Relaxed structures from a DFT study of the C40 NbSi2(0001) / 4 atomic planes of hcp Ru(0001) / C40 NbSi2(0001) junction

They can include metastable forms and reference structures, such as a clean host or a free molecule. Learned potentials proposed many of the starting structures, and made any amorphous part.

The stack (10 Nb, 12 Ru and 20 Si atoms), relaxed in r2SCAN under constraints:
42
Lattice="4.7575 0 0 -2.3788 4.1201 0 0 0 42" pbc="T T F"
Si 1.245 0.655 6.5
Nb -1.189 2.06 6.5
Si 1.134 3.466 6.5
Si 3.512 0.655 8.7
Nb 1.189 2.06 8.7
Si -1.134 3.466 8.7
Nb 0 0.002 10.893
Si 2.381 1.331 10.909
Si -0.003 2.792 10.908
Si 1.248 0.64 13.083
Si 1.123 3.487 13.084
Nb 3.558 2.068 13.156
Nb 1.2 2.063 15.195
Si 3.615 0.693 15.461
Si -1.154 3.428 15.465
Ru 2.101 0.728 17.427
Ru 2.099 3.429 17.427
Ru -0.254 2.081 17.464
Ru 3.699 0.697 19.564
Ru 1.326 2.072 19.555
Ru -1.059 3.448 19.562
Ru 2.111 0.696 21.638
Ru -0.264 2.072 21.637
Ru 2.117 3.44 21.645
Ru 3.696 0.682 23.736
Ru 1.326 2.091 23.773
Ru -1.092 3.44 23.773
Si 2.078 0.785 25.735
Si -0.306 2.142 25.738
Nb 2.058 3.549 26.009
Nb 3.235 1.503 28.046
Si 0.937 0.098 28.119
Si 0.786 2.902 28.118
Si 3.203 0.105 30.294
Nb 0.863 1.497 30.31
Si -1.475 2.891 30.293
Si 2.055 0.748 32.504
Si -0.324 2.25 32.504
Nb 2.055 3.559 32.504
Si 0.921 0.093 34.704
Nb 3.244 1.499 34.704
Si 0.81 2.905 34.704

The stack (10 Nb, 12 Ru and 20 Si atoms), relaxed in r2SCAN under constraints:
42
Lattice="4.7575 0 0 -2.3788 4.1201 0 0 0 42" pbc="T T F"
Si 1.245 0.655 6.5
Nb -1.189 2.06 6.5
Si 1.134 3.466 6.5
Si 3.512 0.655 8.7
Nb 1.189 2.06 8.7
Si -1.134 3.466 8.7
Si 2.377 1.316 10.898
Si 0.003 2.803 10.898
Nb -2.378 4.119 10.906
Si 1.261 0.652 13.095
Nb -1.19 2.06 13.112
Si 1.12 3.467 13.09
Nb 1.188 2.061 15.252
Si 3.664 0.685 15.371
Si -1.283 3.43 15.359
Ru 2.358 0.021 17.235
Ru -0.022 1.401 17.532
Ru 2.37 2.787 17.533
Ru 3.972 0 19.609
Ru 1.615 1.371 19.583
Ru -0.763 2.755 19.583
Ru 2.401 0.01 21.661
Ru 0.006 1.373 21.663
Ru 2.394 2.762 21.673
Ru 1.612 1.343 23.72
Ru -0.757 2.717 23.725
Ru 1.618 4.101 24.022
Si 0.455 0.767 25.893
Si 0.379 3.366 25.899
Nb 2.797 2.059 26.022
Nb 1.612 0.011 28.159
Si -0.68 1.4 28.162
Si 1.526 2.741 28.159
Nb 3.989 0.009 30.364
Si 1.685 1.404 30.367
Si -0.843 2.737 30.366
Si 2.8 0.761 32.555
Nb 0.421 2.07 32.555
Si 2.8 3.379 32.555
Nb 1.611 0.01 34.755
Si 3.934 1.416 34.755
Si 1.666 2.725 34.755

The stack (10 Nb, 12 Ru and 20 Si atoms), relaxed in r2SCAN under constraints:
42
Lattice="4.7575 0 0 -2.3788 4.1201 0 0 0 42" pbc="T T F"
Si 1.245 0.655 6.5
Nb -1.189 2.06 6.5
Si 1.134 3.466 6.5
Si 3.512 0.655 8.7
Nb 1.189 2.06 8.7
Si -1.134 3.466 8.7
Nb 0.001 0.003 10.895
Si 2.381 1.321 10.906
Si -0.001 2.803 10.906
Si 1.246 0.643 13.106
Nb -1.186 2.06 13.121
Si 1.135 3.478 13.108
Nb 1.178 2.063 15.274
Si 3.475 0.684 15.373
Si -1.114 3.439 15.381
Ru 2.356 4.106 17.258
Ru 2.36 1.332 17.554
Ru -0.041 2.723 17.556
Ru 3.966 1.362 19.605
Ru 1.586 2.743 19.622
Ru -0.808 4.114 19.616
Ru 2.369 1.375 21.685
Ru 0.003 2.735 21.696
Ru 2.374 4.108 21.681
Ru 1.604 0.025 23.748
Ru -0.803 1.407 23.746
Ru 1.578 2.761 24.043
Si 2.796 1.977 25.919
Si 0.341 3.497 25.928
Nb 0.376 0.679 26.029
Si 3.886 0.01 28.194
Si 1.64 1.332 28.195
Nb -0.803 2.73 28.18
Si 1.618 0.011 30.396
Si 3.9 1.332 30.396
Nb 1.568 2.732 30.408
Nb 0.38 0.672 32.603
Si 2.759 1.981 32.603
Si 0.38 3.483 32.603
Si 3.893 0.018 34.803
Si 1.625 1.327 34.803
Nb -0.809 2.732 34.803

One of the parted halves (5 Nb, 12 Ru and 10 Si atoms), relaxed in r2SCAN with the first 6 atoms held:
27
Lattice="4.7575 0 0 -2.3788 4.1201 0 0 0 42" pbc="T T F"
Si 1.245 0.655 6.5
Nb -1.189 2.06 6.5
Si 1.134 3.466 6.5
Si 3.512 0.655 8.7
Nb 1.189 2.06 8.7
Si -1.134 3.466 8.7
Nb 0.001 0.002 10.895
Si 2.381 1.32 10.909
Si 0 2.803 10.908
Si 1.245 0.644 13.109
Nb -1.188 2.062 13.124
Si 1.135 3.48 13.111
Nb 1.177 2.063 15.278
Si 3.476 0.688 15.382
Si -1.112 3.441 15.389
Ru 2.355 4.106 17.259
Ru 2.363 1.338 17.548
Ru -0.037 2.729 17.551
Ru 1.585 0.007 19.624
Ru -0.788 1.381 19.614
Ru 1.591 2.749 19.614
Ru 0.002 0.005 21.706
Ru 2.379 1.376 21.723
Ru 0.005 2.749 21.723
Ru 1.591 0 23.74
Ru 3.96 1.376 23.739
Ru 1.59 2.755 23.742

One of the parted halves (5 Nb and 10 Si atoms), relaxed in r2SCAN with the first 6 atoms held:
15
Lattice="4.7575 0 0 -2.3788 4.1201 0 0 0 42" pbc="T T F"
Nb 0.38 0.672 32.603
Si 2.759 1.981 32.603
Si 0.38 3.483 32.603
Si 3.893 0.018 34.803
Si 1.625 1.327 34.803
Nb -0.809 2.732 34.803
Nb 0.382 0.673 26.036
Si 2.767 2.089 25.968
Si 0.374 3.377 25.968
Si 3.897 0.035 28.173
Si 1.622 1.313 28.172
Nb -0.809 2.735 28.234
Si 1.621 0.025 30.406
Si 3.899 1.323 30.406
Nb 1.571 2.734 30.395
